Relaxed structures from a DFT study of Zn on C's site in SiC (P63mc); 4H polytype, hexagonal (h) C site, neutral

They can include metastable forms, forms that only their symmetry keeps from distorting, and reference structures, such as a clean host or a free molecule. Many lattices were held, and may come from another functional.

A supercell with the defect (35 C, 36 Si and 1 Zn atoms, net moment 2 μB), relaxed in r2SCAN:
72
Lattice="9.228 0 0 4.614 7.9917 0 0 0 10.0714" pbc="T T T"
Si 4.614 2.666 0.009
Si 3.08 5.323 0.009
Si 6.148 5.323 0.009
Si 9.228 5.324 0.003
Si 7.689 7.99 0.003
Si 10.768 7.99 0.003
C 1.586 2.689 1.792
C 7.642 2.689 1.792
C 4.615 7.934 1.792
C 6.155 -0.001 1.894
C 4.615 2.661 1.89
C 3.076 5.325 1.89
C 6.153 5.326 1.89
C 9.228 5.322 1.894
C 7.687 7.991 1.894
Si 9.228 1.773 2.211
Si 3.068 1.783 2.505
Si 6.161 1.783 2.505
Si 4.614 4.437 2.513
Si 7.686 4.425 2.504
Si 10.771 4.425 2.505
Si 6.139 7.103 2.505
Si 9.228 7.101 2.521
Si 12.317 7.104 2.505
Zn 9.228 1.773 4.33
C 3.105 1.773 4.406
C 6.123 1.773 4.407
C 4.614 4.437 4.41
C 7.677 4.462 4.406
C 10.781 4.463 4.407
C 6.167 7.076 4.407
C 9.228 7.101 4.413
C 12.289 7.077 4.406
Si 4.614 2.665 5.035
Si 3.08 5.324 5.035
Si 6.149 5.323 5.035
Si 9.229 5.325 5.034
Si 7.69 7.989 5.034
Si 10.767 7.99 5.034
Si 1.726 2.769 5.164
Si 7.503 2.77 5.165
Si 4.614 7.772 5.165
C 4.614 2.662 6.92
C 3.077 5.326 6.92
C 6.152 5.324 6.92
C 9.229 5.327 6.918
C 7.691 7.988 6.918
C 10.765 7.989 6.918
C 1.574 2.682 7.003
C 7.655 2.682 7.003
C 4.614 7.949 7.003
Si 1.548 0.88 7.563
Si 4.614 0.887 7.556
Si 7.681 0.88 7.563
Si 3.105 3.566 7.585
Si 6.124 3.566 7.585
Si 9.228 3.561 7.563
Si 4.614 6.18 7.585
Si 7.69 6.212 7.556
Si 10.767 6.213 7.556
C 1.544 0.882 9.438
C 7.685 0.882 9.438
C 3.104 3.565 9.443
C 6.125 3.565 9.443
C 9.228 3.556 9.438
C 4.614 6.182 9.443
C 4.614 0.887 9.45
C 7.689 6.212 9.45
C 10.768 6.212 9.45
Si 1.563 2.676 10.02
Si 7.665 2.676 10.02
Si 4.615 7.96 10.02

A supercell with the defect (127 C, 128 Si and 1 Zn atoms, net moment 2 μB), relaxed in r2SCAN:
256
Lattice="12.304 0 0 6.152 10.6556 0 0 0 20.1428" pbc="T T T"
Si 6.151 0 -0.002
Si 10.764 7.99 -0.001
Si 13.842 7.99 -0.002
C 1.584 2.69 1.784
C 10.717 2.692 1.784
C 6.152 10.597 1.782
C 3.07 0.003 1.889
C 6.151 0 1.888
C 9.233 0.003 1.889
C 4.615 2.666 1.879
C 7.687 2.666 1.879
C 3.079 5.327 1.879
C 6.152 5.327 1.881
C 9.224 5.327 1.879
C 12.303 5.32 1.889
C 4.614 7.987 1.879
C 7.688 7.988 1.879
C 10.764 7.99 1.888
C 13.842 7.991 1.888
Si 12.302 1.773 2.212
Si 3.069 1.788 2.502
Si 6.152 1.78 2.51
Si 9.235 1.788 2.501
Si 4.616 4.441 2.511
Si 7.689 4.441 2.511
Si 10.76 4.428 2.503
Si 13.849 4.428 2.502
Si 6.152 7.103 2.511
Si 9.225 7.102 2.512
Si 12.304 7.1 2.518
Si 15.383 7.102 2.511
Si 7.677 9.768 2.502
Si 10.763 9.769 2.517
Si 13.846 9.77 2.517
Si 16.932 9.767 2.501
Zn 12.306 1.779 4.337
C 3.122 1.78 4.411
C 6.154 1.776 4.41
C 9.186 1.781 4.41
C 4.621 4.445 4.412
C 7.688 4.445 4.412
C 10.743 4.475 4.411
C 13.868 4.478 4.411
C 6.155 7.101 4.412
C 9.229 7.105 4.411
C 12.305 7.103 4.414
C 15.381 7.106 4.41
C 7.708 9.731 4.411
C 16.901 9.73 4.41
C 10.766 9.769 4.414
C 13.844 9.769 4.414
Si 3.074 0.001 5.038
Si 6.152 -0.001 5.035
Si 9.23 0.001 5.038
Si 4.64 2.672 5.042
Si 7.665 2.673 5.042
Si 3.095 5.347 5.042
Si 6.154 5.329 5.039
Si 9.213 5.349 5.04
Si 12.304 5.326 5.038
Si 4.609 7.967 5.041
Si 7.7 7.969 5.039
Si 10.766 7.992 5.035
Si 13.842 7.992 5.035
Si 1.735 2.778 5.173
Si 10.57 2.778 5.171
Si 6.153 10.429 5.168
C 3.074 0.002 6.927
C 6.152 0.001 6.925
C 9.231 0.002 6.927
C 4.619 2.668 6.935
C 7.686 2.668 6.934
C 3.082 5.33 6.935
C 6.153 5.328 6.931
C 9.223 5.33 6.933
C 12.305 5.326 6.928
C 4.616 7.987 6.934
C 7.69 7.987 6.933
C 10.765 7.992 6.925
C 13.843 7.992 6.925
C 1.576 2.686 7.018
C 10.73 2.686 7.015
C 6.153 10.615 7.013
Si 1.545 0.884 7.581
Si 4.615 0.889 7.56
Si 7.688 0.889 7.56
Si 10.759 0.884 7.581
Si 3.103 3.568 7.609
Si 6.152 3.553 7.568
Si 9.2 3.568 7.607
Si 12.304 3.56 7.582
Si 4.615 6.215 7.567
Si 7.689 6.215 7.566
Si 10.764 6.216 7.56
Si 13.843 6.216 7.56
Si 6.152 8.848 7.606
Si 9.227 8.878 7.56
Si 12.303 8.879 7.555
Si 15.38 8.878 7.56
C 12.302 8.878 9.448
C 1.538 0.885 9.467
C 4.612 0.888 9.453
C 7.688 0.888 9.453
C 10.762 0.885 9.467
C 3.089 3.559 9.485
C 6.15 3.551 9.459
C 9.212 3.559 9.484
C 12.302 3.553 9.468
C 4.613 6.214 9.459
C 7.688 6.214 9.458
C 10.763 6.213 9.453
C 13.841 6.213 9.454
C 6.15 8.862 9.484
C 9.225 8.878 9.453
C 15.38 8.878 9.453
Si 1.541 2.666 10.085
Si 4.62 2.663 10.089
Si 7.683 2.663 10.089
Si 10.761 2.666 10.085
Si 3.078 5.333 10.089
Si 6.151 5.327 10.082
Si 9.225 5.333 10.089
Si 12.303 5.33 10.081
Si 4.61 7.986 10.089
Si 7.693 7.986 10.089
Si 10.766 7.991 10.074
Si 13.841 7.991 10.074
Si 6.151 10.651 10.085
Si 9.229 10.654 10.081
Si 12.303 10.654 10.074
Si 15.377 10.654 10.081
C 3.078 -0.001 11.964
C 6.152 -0.001 11.96
C 1.539 2.665 11.967
C 4.617 2.662 11.97
C 7.687 2.662 11.969
C 10.765 2.664 11.967
C 6.152 5.328 11.965
C 9.228 5.332 11.969
C 12.304 5.33 11.964
C 15.38 5.332 11.97
C 7.693 7.99 11.969
C 10.767 7.992 11.96
C 13.841 7.992 11.96
C 16.915 7.99 11.969
C 6.152 10.654 11.967
C 15.378 10.654 11.964
Si 3.078 1.776 12.594
Si 6.153 1.773 12.597
Si 9.228 1.776 12.594
Si 12.305 1.777 12.593
Si 4.615 4.441 12.595
Si 7.691 4.441 12.595
Si 10.767 4.442 12.594
Si 13.842 4.442 12.594
Si 6.153 7.104 12.595
Si 9.232 7.106 12.596
Si 12.305 7.106 12.592
Si 15.378 7.107 12.596
Si 7.692 9.768 12.594
Si 10.768 9.767 12.592
Si 13.841 9.767 12.592
Si 16.917 9.768 12.594
C 3.079 1.777 14.482
C 6.154 1.774 14.483
C 9.229 1.777 14.482
C 12.306 1.778 14.481
C 4.616 4.442 14.484
C 7.692 4.442 14.484
C 10.769 4.443 14.482
C 13.844 4.443 14.482
C 6.154 7.106 14.484
C 9.233 7.107 14.483
C 12.306 7.108 14.483
C 15.379 7.107 14.483
C 7.693 9.769 14.482
C 10.77 9.768 14.483
C 13.842 9.768 14.483
C 16.919 9.769 14.482
Si 0.001 0 15.101
Si 3.079 0 15.103
Si 6.153 -0.001 15.108
Si 9.227 0 15.103
Si 1.54 2.665 15.101
Si 4.617 2.662 15.102
Si 7.689 2.662 15.102
Si 10.767 2.665 15.101
Si 6.153 5.329 15.106
Si 9.23 5.332 15.102
Si 12.305 5.331 15.103
Si 15.38 5.332 15.102
Si 7.694 7.992 15.102
Si 10.768 7.993 15.108
Si 13.842 7.993 15.108
Si 16.916 7.992 15.102
C 1.541 2.665 16.982
C 4.618 2.661 16.983
C 7.686 2.661 16.983
C 10.763 2.666 16.982
C 6.152 5.328 16.99
C 9.228 5.333 16.983
C 12.304 5.332 16.986
C 15.38 5.333 16.983
C 7.695 7.989 16.983
C 10.767 7.992 16.994
C 13.841 7.992 16.994
C 16.914 7.989 16.983
C 6.152 10.652 16.981
C 9.232 10.653 16.986
C 12.304 10.654 16.994
C 15.376 10.653 16.986
Si 1.54 0.885 17.605
Si 4.613 0.887 17.621
Si 7.689 0.887 17.621
Si 10.762 0.885 17.606
Si 3.084 3.556 17.602
Si 6.151 3.551 17.618
Si 9.218 3.557 17.602
Si 12.303 3.555 17.606
Si 4.613 6.215 17.618
Si 7.69 6.215 17.618
Si 10.765 6.215 17.621
Si 13.841 6.215 17.621
Si 6.151 8.868 17.601
Si 9.227 8.879 17.621
Si 12.303 8.879 17.626
Si 15.379 8.879 17.621
C 1.54 0.884 19.489
C 4.612 0.886 19.516
C 7.688 0.886 19.516
C 10.76 0.884 19.489
C 3.094 3.561 19.477
C 6.15 3.55 19.51
C 9.205 3.561 19.477
C 12.302 3.554 19.49
C 4.612 6.213 19.51
C 7.688 6.213 19.51
C 10.764 6.213 19.516
C 13.84 6.213 19.516
C 6.15 8.854 19.476
C 9.225 8.878 19.516
C 12.302 8.877 19.52
C 15.378 8.877 19.516
Si 3.071 0.001 20.136
Si 9.231 0.001 20.135
Si 1.56 2.676 20.078
Si 4.614 2.667 20.131
Si 7.687 2.667 20.13
Si 10.741 2.677 20.077
Si 3.079 5.325 20.131
Si 6.151 5.327 20.134
Si 9.223 5.325 20.131
Si 12.303 5.322 20.136
Si 4.615 7.987 20.13
Si 7.686 7.988 20.131
Si 6.151 10.626 20.077

A supercell with the defect (35 C, 36 Si and 1 Zn atoms, net moment 2 μB), relaxed in HSE06 with r2SCAN's correction to the forces for the k-mesh:
72
Lattice="9.2062 0 0 4.6031 7.9728 0 0 0 10.0483" pbc="T T T"
Si 4.6 2.659 0.012
Si 3.069 5.311 0.012
Si 6.13 5.311 0.012
Si 9.203 5.312 0.005
Si 7.667 7.971 0.005
Si 10.738 7.971 0.005
C 1.583 2.686 1.786
C 7.622 2.686 1.786
C 4.603 7.915 1.786
C 3.066 0.001 1.892
C 6.14 0.001 1.892
C 4.603 2.656 1.889
C 6.138 5.315 1.889
C 9.206 5.311 1.891
C 12.273 5.315 1.889
Si 9.208 1.774 2.19
Si 3.061 1.783 2.501
Si 6.149 1.784 2.501
Si 4.605 4.431 2.509
Si 7.671 4.418 2.5
Si 10.747 4.418 2.501
Si 6.127 7.092 2.501
Si 9.209 7.089 2.517
Si 12.291 7.092 2.501
Zn 9.212 1.777 4.313
C 3.102 1.776 4.398
C 6.116 1.777 4.398
C 4.609 4.435 4.401
C 7.665 4.46 4.397
C 10.76 4.46 4.398
C 6.158 7.068 4.398
C 9.213 7.093 4.404
C 12.267 7.069 4.398
Si 3.071 0.003 5.024
Si 6.141 0.004 5.023
Si 4.605 2.664 5.024
Si 3.075 5.317 5.024
Si 6.137 5.316 5.024
Si 9.21 5.317 5.024
Si 1.731 2.773 5.16
Si 7.479 2.774 5.16
Si 4.607 7.75 5.161
C 6.137 -0.001 6.904
C 4.603 2.657 6.905
C 3.07 5.315 6.905
C 6.138 5.314 6.905
C 9.207 5.317 6.904
C 7.673 7.972 6.904
C 1.57 2.678 6.993
C 7.637 2.678 6.992
C 4.604 7.931 6.993
Si 1.542 0.877 7.548
Si 4.601 0.884 7.541
Si 7.66 0.878 7.547
Si 9.204 3.553 7.547
Si 7.669 6.198 7.541
Si 10.74 6.198 7.541
Si 3.097 3.558 7.57
Si 6.105 3.558 7.57
Si 4.601 6.164 7.57
C 1.534 0.877 9.419
C 4.597 0.883 9.43
C 7.659 0.877 9.418
C 9.2 3.545 9.418
C 3.091 3.555 9.423
C 6.102 3.555 9.422
C 4.597 6.162 9.423
C 7.663 6.195 9.43
C 10.736 6.195 9.43
Si 1.557 2.671 9.995
Si 7.642 2.671 9.995
Si 4.6 7.94 9.995

A supercell with the defect (35 C, 36 Si and 1 Zn atoms, net moment 2 μB), relaxed in PBEsol with r2SCAN's correction to the forces for the k-mesh:
72
Lattice="9.2371 0 0 4.6185 7.9995 0 0 0 10.0796" pbc="T T T"
Si 4.614 2.668 0.012
Si 3.078 5.328 0.012
Si 6.15 5.329 0.012
Si 9.233 5.329 0.005
Si 7.693 7.997 0.005
Si 10.774 7.998 0.005
C 1.586 2.693 1.799
C 7.649 2.694 1.797
C 4.619 7.94 1.796
C 3.076 0 1.897
C 6.161 0.001 1.897
C 4.618 2.664 1.895
C 6.159 5.332 1.895
C 9.237 5.329 1.897
C 12.314 5.332 1.895
Si 9.238 1.777 2.201
Si 3.072 1.787 2.51
Si 6.169 1.789 2.51
Si 4.621 4.445 2.516
Si 7.697 4.433 2.509
Si 10.782 4.433 2.51
Si 6.149 7.114 2.509
Si 9.24 7.112 2.525
Si 12.331 7.114 2.509
Zn 9.242 1.784 4.332
C 3.113 1.781 4.41
C 6.136 1.784 4.41
C 4.625 4.45 4.414
C 7.692 4.478 4.409
C 10.796 4.477 4.411
C 6.183 7.091 4.41
C 9.245 7.118 4.418
C 12.307 7.094 4.409
Si 3.082 0.003 5.04
Si 6.163 0.006 5.039
Si 4.621 2.675 5.041
Si 3.087 5.335 5.041
Si 6.157 5.333 5.041
Si 9.241 5.337 5.04
Si 1.738 2.784 5.174
Si 7.506 2.788 5.173
Si 4.625 7.775 5.171
C 6.157 0 6.926
C 4.618 2.666 6.926
C 3.079 5.334 6.926
C 6.159 5.333 6.926
C 9.238 5.334 6.926
C 7.699 7.998 6.926
C 1.573 2.685 7.013
C 7.664 2.686 7.014
C 4.62 7.961 7.012
Si 1.547 0.88 7.57
Si 4.616 0.887 7.564
Si 7.686 0.881 7.569
Si 3.106 3.57 7.592
Si 6.125 3.57 7.592
Si 9.235 3.565 7.571
Si 4.616 6.185 7.591
Si 7.695 6.219 7.564
Si 10.775 6.22 7.564
C 1.539 0.88 9.449
C 7.685 0.88 9.448
C 9.23 3.557 9.449
C 4.612 0.885 9.46
C 3.1 3.566 9.453
C 6.121 3.566 9.452
C 4.611 6.183 9.452
C 7.689 6.215 9.46
C 10.771 6.215 9.46
Si 1.56 2.678 10.028
Si 7.668 2.679 10.027
Si 4.615 7.967 10.027
